Relaxed point defects in BaSiS3 (Pnma)

Each is one defect in a periodic cell, named by the atoms that it adds and removes. Nearby atoms may have rearranged, and its site needn't be the most stable one. Unless it was free, the lattice is the bulk crystal's, which may come from another functional.

Ag in place of one Ba atom (AgBa15S48Si16, charge -1), relaxed in r2SCAN:
80
Lattice="0 0 -12.447 11.6897 0 -6.2235 0 -13.5728 0" pbc="T T T"
Si 11.099 -10.152 -16.179
S 8.883 -10.135 -16.005
Ba 8.859 -13.468 -15.754
Ba 8.744 -6.746 -15.572
S 5.775 -12.014 -15.456
S 11.627 -8.234 -15.498
S 5.786 -8.278 -15.437
S 11.664 -11.91 -15.247
S 8.661 -3.349 -15.142
Si 6.465 -3.348 -14.969
Si 3.57 -3.411 -13.128
Si 9.354 -3.351 -13.077
S 5.755 -3.397 -12.911
S 11.557 -3.369 -12.855
S 8.741 -11.989 -12.641
S 2.871 -8.3 -12.568
S 8.722 -8.271 -12.581
S 2.984 -12.013 -12.515
Ba 5.832 -6.775 -12.465
Ba 11.68 -6.763 -12.506
Ba 5.943 -13.502 -12.438
Ba 11.665 -13.484 -12.39
S 2.943 -5.244 -12.366
S 8.789 -5.238 -12.366
S 3.086 -1.517 -12.355
S 8.805 -1.502 -12.301
S 0.133 -10.228 -11.992
S 5.97 -10.144 -12.023
Si 2.323 -10.181 -11.809
Si 8.17 -10.154 -11.848
Ag 0.769 -1.857 -11.635
Si 11.086 -10.172 -10.011
Si 5.253 -10.147 -9.965
S 8.888 -10.157 -9.802
S 3.053 -10.106 -9.754
S 0.025 -5.195 -9.489
S 5.839 -5.223 -9.493
S 5.868 -1.472 -9.455
Ba 2.845 -13.413 -9.439
Ba 8.76 -6.784 -9.374
Ba 2.912 -6.742 -9.356
S 0.002 -1.474 -9.358
S 11.647 -12.036 -9.3
S 5.82 -12.004 -9.214
S 5.812 -8.265 -9.237
S 11.643 -8.312 -9.227
Ba 8.891 -0.031 -9.105
S 8.602 -3.412 -8.947
S 2.778 -3.343 -8.903
Si 0.593 -3.372 -8.66
Si 6.403 -3.354 -8.743
Si 9.281 -3.417 -6.892
S 11.493 -3.619 -6.822
Si 3.505 -3.347 -6.849
S 5.703 -3.367 -6.68
S 2.874 -12.009 -6.354
S 2.885 -8.274 -6.363
S 8.699 -8.322 -6.383
S 8.677 -12.044 -6.304
Ba 5.782 -13.547 -6.205
Ba 11.652 -6.928 -6.226
Ba 5.829 -6.76 -6.247
S 8.757 -5.297 -6.137
S 2.946 -5.236 -6.14
S 8.781 -1.57 -6.127
S 2.932 -1.504 -6.077
S 0.112 -10.096 -5.839
S 5.922 -10.119 -5.788
Si 8.127 -10.177 -5.604
Si 2.307 -10.144 -5.622
Si 5.209 -10.147 -3.741
S 3.008 -10.128 -3.558
S 0.056 -5.289 -3.383
S 0.018 -1.587 -3.366
S 5.882 -5.215 -3.271
S 5.887 -1.473 -3.223
Ba 2.908 -6.773 -3.136
Ba 2.792 -13.522 -2.921
S 2.807 -3.367 -2.717
Si 0.593 -3.421 -2.628

Ag in place of one Ba atom (AgBa15S48Si16, charge +1), relaxed in r2SCAN:
80
Lattice="0 0 -12.447 11.6897 0 -6.2235 0 -13.5728 0" pbc="T T T"
Si 10.886 -10.269 -16.242
S 8.726 -10.177 -15.856
S 11.667 -8.376 -15.814
Ba 8.752 -6.73 -15.571
S 11.66 -1.528 -15.575
Ba 8.812 -0.041 -15.644
S 5.771 -8.341 -15.479
S 5.731 -12.081 -15.416
S 11.595 -11.967 -15.313
S 8.636 -3.393 -15.135
Si 6.435 -3.397 -14.944
Si 3.514 -3.424 -13.135
Si 9.35 -3.364 -13.078
S 5.708 -3.412 -12.891
S 11.544 -3.396 -12.846
S 8.685 -11.996 -12.645
S 2.92 -8.332 -12.58
S 8.667 -8.26 -12.614
S 2.958 -12.026 -12.513
Ba 11.679 -6.761 -12.528
Ba 5.816 -6.698 -12.509
Ba 5.901 -0.034 -12.465
S 2.885 -5.256 -12.369
S 3.054 -1.522 -12.358
S 8.802 -1.479 -12.363
S 8.77 -5.226 -12.325
Si 8.241 -10.144 -11.867
Si 3.404 -10.172 -11.834
S 5.896 -10.185 -11.807
Ag 0.746 -1.829 -11.627
Si 11.122 -10.172 -10.025
S 8.91 -10.13 -9.829
Si 5.446 -10.159 -9.65
S 3.262 -10.141 -9.7
S 5.828 -5.219 -9.52
S 5.814 -1.462 -9.466
Ba 2.825 -13.458 -9.426
Ba 2.933 -6.763 -9.36
Ba 8.771 -6.71 -9.358
S 0.027 -5.276 -9.448
S 11.645 -12.048 -9.321
Ba 8.889 -0.049 -9.252
S 11.648 -8.327 -9.199
S 5.948 -8.235 -9.064
S 6.008 -12.032 -8.976
S 2.756 -3.369 -8.917
S 8.563 -3.354 -8.948
Si 6.364 -3.345 -8.77
Si 0.575 -3.422 -8.654
Si 3.462 -3.356 -6.864
Si 9.241 -3.251 -6.894
S 11.442 -3.535 -6.847
S 5.662 -3.381 -6.701
S 2.895 -11.992 -6.445
S 9.293 -11.485 -6.399
S 2.896 -8.273 -6.396
Ba 11.581 -6.797 -6.263
Ba 0.001 -13.472 -6.206
Ba 5.782 -6.645 -6.214
S 8.805 -1.324 -6.217
Ba 5.711 -0.124 -6.17
S 8.601 -8.048 -6.141
S 2.893 -5.225 -6.128
S 2.898 -1.501 -6.103
S 11.086 -10.534 -5.969
S 8.696 -5.068 -6.038
S 0.116 -10.095 -5.864
S 6.021 -10.315 -5.803
Si 2.317 -10.148 -5.675
Si 8.116 -9.938 -5.457
Si 5.21 -10.221 -3.75
S 3.011 -10.185 -3.613
S 0.045 -5.31 -3.355
S -0.001 -1.606 -3.446
Ba 2.893 -6.814 -3.18
S 5.853 -5.273 -3.214
S 5.857 -1.532 -3.217
Ba 2.766 -0.003 -2.958
Si 0.567 -3.415 -2.651
S 2.783 -3.374 -2.728

Ag in place of one Ba atom (AgBa15S48Si16, charge +3), loosely relaxed in r2SCAN:
80
Lattice="0 0 -12.447 11.6897 0 -6.2235 0 -13.5728 0" pbc="T T T"
Si 10.869 -10.302 -16.198
S 8.714 -10.193 -15.815
S 11.659 -8.404 -15.791
Ba 8.742 -6.708 -15.581
Ba 8.78 -13.556 -15.471
S 5.788 -8.289 -15.486
S 5.725 -12.02 -15.349
S 11.602 -11.987 -15.271
S 8.599 -3.343 -15.137
Si 6.391 -3.338 -14.931
Si 3.381 -3.524 -13.149
Si 9.33 -3.342 -13.099
S 5.547 -3.286 -12.877
S 11.542 -3.319 -12.931
S 2.905 -8.502 -12.663
S 8.677 -8.273 -12.636
Ba 11.684 -6.811 -12.602
S 8.68 -12.014 -12.537
Ba 5.835 -6.731 -12.509
S 2.862 -5.443 -12.545
Ba 5.901 -13.561 -12.409
Ba 11.684 -13.424 -12.386
S 2.943 -12.194 -12.409
S 8.785 -5.213 -12.356
S 8.784 -1.479 -12.333
S 2.601 -1.857 -12.082
Si 3.359 -10.291 -11.814
S 5.901 -10.122 -11.807
Si 8.218 -10.124 -11.831
Ag 0.186 -1.981 -11.757
Si 11.113 -10.107 -10.018
S 8.906 -10.059 -9.795
S 3.255 -10.142 -9.69
Si 5.441 -10.106 -9.652
S 0.042 -5.236 -9.556
S 5.852 -5.162 -9.521
Ba 2.963 -6.74 -9.379
Ba 8.767 -6.662 -9.389
S 0.05 -1.493 -9.38
S 5.815 -1.404 -9.434
Ba 8.89 -13.463 -9.314
Ba 2.868 -13.442 -9.314
S 11.65 -11.956 -9.258
S 11.647 -8.235 -9.253
S 5.93 -8.177 -9.073
S 6.012 -11.976 -8.964
S 8.567 -3.179 -8.953
S 2.812 -3.372 -8.899
Si 0.638 -3.436 -8.702
Si 6.352 -3.298 -8.747
S 11.588 -3.745 -7.09
Si 9.39 -3.411 -7.009
Si 3.49 -3.34 -6.831
S 5.711 -3.337 -6.666
S 2.885 -12 -6.367
S 2.905 -8.278 -6.438
S 9.234 -11.572 -6.333
Ba 11.628 -7.126 -6.252
Ba 5.783 -6.665 -6.212
S 8.787 -5.185 -6.177
S 8.61 -8.116 -6.145
S 2.916 -5.213 -6.116
S 2.898 -1.487 -6.088
Ba 5.646 -0.039 -6.148
S 9.486 -1.551 -5.994
S 11.057 -10.663 -5.932
S 0.117 -10.083 -5.856
S 5.994 -10.312 -5.775
Si 2.318 -10.12 -5.659
Si 8.089 -9.972 -5.415
Si 5.203 -10.174 -3.718
S 3.005 -10.118 -3.595
S 0.077 -5.206 -3.529
S 0.02 -1.489 -3.427
Ba 2.911 -6.8 -3.218
S 5.855 -5.228 -3.185
S 5.866 -1.464 -3.23
Ba 2.775 -13.436 -3.007
Si 0.689 -3.334 -2.878
S 2.862 -3.275 -2.792

Ag in place of one Ba atom (AgBa15S48Si16, charge -3), relaxed in r2SCAN:
80
Lattice="0 0 -12.447 11.6897 0 -6.2235 0 -13.5728 0" pbc="T T T"
Ag 11.512 -13.331 -18.568
Si 11.113 -10.155 -16.173
S 8.898 -10.173 -15.996
Ba 8.964 -13.551 -15.829
Ba 8.77 -6.784 -15.561
S 5.788 -12.066 -15.484
S 11.647 -8.253 -15.479
S 5.807 -8.328 -15.436
S 11.679 -11.916 -15.25
S 8.685 -3.408 -15.106
Si 6.486 -3.397 -14.935
Si 3.557 -3.404 -13.084
Si 9.385 -3.407 -13.038
S 5.77 -3.454 -12.889
S 11.579 -3.456 -12.823
S 3.057 -11.976 -12.559
S 8.757 -12.042 -12.637
S 2.906 -8.286 -12.563
S 8.755 -8.321 -12.587
Ba 5.947 -0.032 -12.47
Ba 5.853 -6.812 -12.444
S 3.008 -1.548 -12.36
S 2.972 -5.263 -12.331
S 8.797 -5.282 -12.316
S 8.828 -1.554 -12.274
S 0.176 -10.199 -11.991
S 5.996 -10.193 -12.02
Si 2.362 -10.168 -11.823
Si 8.196 -10.199 -11.849
Si 5.278 -10.192 -9.962
Si 11.114 -10.201 -10.021
S 8.919 -10.198 -9.8
S 3.077 -10.143 -9.766
Ba 2.757 -13.505 -9.617
S 5.865 -5.266 -9.467
S 5.888 -1.525 -9.457
S 0.035 -5.237 -9.449
S 0.045 -1.524 -9.371
S 11.667 -12.063 -9.298
Ba 2.921 -6.771 -9.344
Ba 8.79 -6.814 -9.34
S 5.826 -12.059 -9.223
S 5.847 -8.319 -9.222
S 11.677 -8.347 -9.236
Ba 8.945 -0.092 -9.083
S 2.795 -3.391 -8.883
S 8.635 -3.439 -8.919
Si 0.6 -3.386 -8.656
Si 6.435 -3.396 -8.722
Si 9.355 -3.411 -6.862
Si 3.519 -3.388 -6.834
S 5.717 -3.398 -6.665
S 11.54 -3.377 -6.689
S 2.886 -12.033 -6.411
S 2.915 -8.307 -6.371
S 8.731 -12.031 -6.328
S 8.747 -8.317 -6.349
Ba 5.767 -13.557 -6.21
Ba 0.011 -6.798 -6.228
Ba 5.856 -6.78 -6.243
Ba 0.014 -0.014 -6.231
S 2.956 -5.266 -6.098
S 8.805 -5.294 -6.128
S 8.651 -1.608 -6.122
S 2.96 -1.544 -6.044
S 0.134 -10.143 -5.854
S 5.947 -10.147 -5.795
Si 2.329 -10.181 -5.644
Si 8.162 -10.176 -5.602
Si 5.221 -10.191 -3.75
S 3.022 -10.179 -3.575
S 0.029 -1.665 -3.43
S 5.902 -5.255 -3.259
S 0.06 -5.329 -3.208
S 5.918 -1.52 -3.197
Ba 2.939 -6.798 -3.129
Ba 2.745 -0.05 -2.829
S 2.807 -3.413 -2.687
Si 0.591 -3.428 -2.502
Ba 0.013 -6.779 -0.008

Ag in place of one Ba atom (AgBa15S48Si16, atomic moments summing to 0.7 μB), relaxed in r2SCAN:
80
Lattice="0 0 -12.447 11.6897 0 -6.2235 0 -13.5728 0" pbc="T T T"
S 8.832 -10.228 -15.903
Si 11.022 -10.173 -15.893
Ba 8.908 -0.101 -15.782
Ba 8.779 -6.805 -15.513
S 5.796 -12.138 -15.442
S 5.811 -8.383 -15.436
S 11.666 -12.044 -15.348
S 11.614 -8.346 -15.114
S 8.688 -3.469 -15.124
Si 6.488 -3.447 -14.949
Si 9.393 -3.442 -13.063
Si 3.57 -3.349 -13.084
S 5.775 -3.446 -12.898
S 11.587 -3.482 -12.846
S 2.303 -11.915 -12.681
S 8.765 -12.06 -12.638
S 8.703 -8.329 -12.516
S 2.886 -8.226 -12.492
Ba 5.99 -0.125 -12.513
Ba 5.847 -6.785 -12.421
S 8.839 -1.56 -12.353
S 3.049 -1.439 -12.439
S 8.798 -5.29 -12.289
S 2.981 -5.172 -12.252
S 5.943 -10.243 -12.034
Si 8.158 -10.238 -11.851
Si 2.258 -10.052 -11.733
S 0.068 -9.756 -11.694
Si 5.285 -10.253 -9.966
Si 11.066 -10.211 -10
S 3.076 -10.281 -9.763
S 8.879 -10.251 -9.79
S 5.861 -1.6 -9.492
Ba 2.818 -0.08 -9.539
S 0.047 -5.313 -9.429
S 5.879 -5.34 -9.429
S 0.045 -1.59 -9.423
S 5.823 -12.136 -9.252
S 11.636 -12.141 -9.341
Ba 8.764 -6.857 -9.304
Ba 2.921 -6.815 -9.268
Ba 8.841 -0.172 -9.285
S 5.823 -8.388 -9.198
S 11.655 -8.42 -9.122
S 2.805 -3.464 -8.892
S 8.637 -3.47 -8.944
Si 0.606 -3.439 -8.676
Si 6.441 -3.449 -8.727
Ag 11.435 -11.714 -6.91
Si 9.36 -3.335 -6.894
Si 3.532 -3.424 -6.848
S 5.728 -3.433 -6.667
S 11.554 -3.254 -6.711
S 2.907 -12.055 -6.41
S 8.936 -11.892 -6.44
S 2.915 -8.327 -6.289
Ba 0.029 -0.09 -6.324
Ba 5.792 -0.067 -6.282
S 8.758 -8.22 -6.217
Ba 5.858 -6.772 -6.2
S 8.724 -1.47 -6.232
Ba 0.002 -6.785 -6.107
S 2.964 -5.279 -6.068
S 8.802 -5.179 -6.073
S 2.978 -1.547 -6.127
S 6.048 -10.271 -5.784
S 0.142 -10.219 -5.79
Si 2.353 -10.223 -5.602
Si 8.227 -10.118 -5.545
Si 5.264 -10.26 -3.73
S 3.06 -10.257 -3.55
S 0.035 -1.683 -3.503
S 5.929 -1.589 -3.259
S 5.899 -5.323 -3.221
Ba 2.952 -6.849 -3.11
S 0.068 -5.346 -3.147
Ba 2.865 -0.143 -3.055
S 2.815 -3.437 -2.681
Si 0.599 -3.407 -2.518
Ba 0.016 -6.471 -0.032

Ag in place of one Ba atom (AgBa15S48Si16, charge +2, atomic moments summing to 0.7 μB), relaxed in r2SCAN:
80
Lattice="0 0 -12.447 11.6897 0 -6.2235 0 -13.5728 0" pbc="T T T"
Si 10.872 -10.279 -16.2
S 8.715 -10.182 -15.821
S 11.66 -8.383 -15.785
Ba 8.75 -6.705 -15.569
S 5.778 -8.307 -15.483
Ba 8.795 -0.01 -15.535
S 5.723 -12.046 -15.367
S 11.594 -11.963 -15.262
S 8.605 -3.359 -15.137
Si 6.398 -3.361 -14.931
Si 3.406 -3.467 -13.146
Si 9.339 -3.364 -13.092
S 11.541 -3.374 -12.902
S 5.594 -3.332 -12.881
S 8.666 -12.031 -12.565
S 2.926 -8.417 -12.613
S 8.673 -8.283 -12.627
Ba 11.681 -6.794 -12.604
Ba 5.82 -6.713 -12.516
S 2.866 -5.357 -12.463
S 2.956 -12.108 -12.444
S 8.765 -5.234 -12.359
Ba 5.866 -0.034 -12.428
S 8.784 -1.496 -12.341
S 2.711 -1.68 -12.247
Si 3.402 -10.23 -11.809
S 5.898 -10.152 -11.788
Si 8.231 -10.146 -11.842
Ag 0.21 -1.76 -11.792
Si 11.122 -10.15 -10.011
S 8.913 -10.103 -9.807
S 3.264 -10.134 -9.68
Si 5.45 -10.126 -9.631
S 0.04 -5.246 -9.52
S 5.848 -5.181 -9.526
Ba 2.838 -13.448 -9.377
Ba 2.953 -6.74 -9.376
Ba 8.783 -6.678 -9.385
S 0.024 -1.487 -9.354
S 5.825 -1.424 -9.438
Ba 8.893 -13.549 -9.276
S 11.651 -12.013 -9.278
S 11.651 -8.291 -9.218
S 5.949 -8.198 -9.057
S 8.578 -3.269 -8.954
S 6.016 -11.997 -8.948
S 2.791 -3.355 -8.928
Si 6.371 -3.318 -8.756
Si 0.609 -3.417 -8.696
S 11.558 -3.709 -7
Si 9.375 -3.344 -6.962
Si 3.487 -3.351 -6.868
S 5.701 -3.353 -6.683
S 2.895 -12.01 -6.387
S 9.272 -11.51 -6.363
S 2.904 -8.288 -6.414
Ba -0.001 -13.469 -6.176
Ba 11.617 -7.018 -6.238
Ba 5.789 -6.65 -6.212
S 2.917 -5.23 -6.16
S 8.601 -8.074 -6.127
S 8.754 -5.112 -6.099
S 2.911 -1.504 -6.098
S 9.308 -1.404 -6.131
Ba 5.701 -0.066 -6.146
S 11.08 -10.587 -5.929
S 6.009 -10.313 -5.778
S 0.118 -10.099 -5.85
Si 2.319 -10.143 -5.656
Si 8.104 -9.951 -5.424
Si 5.204 -10.194 -3.723
S 3.006 -10.153 -3.593
S 0.066 -5.272 -3.52
S 0.013 -1.561 -3.431
Ba 2.898 -6.802 -3.205
S 5.852 -5.243 -3.2
S 5.86 -1.489 -3.224
Ba 2.762 -13.518 -2.95
Si 0.641 -3.409 -2.809
S 2.833 -3.354 -2.787
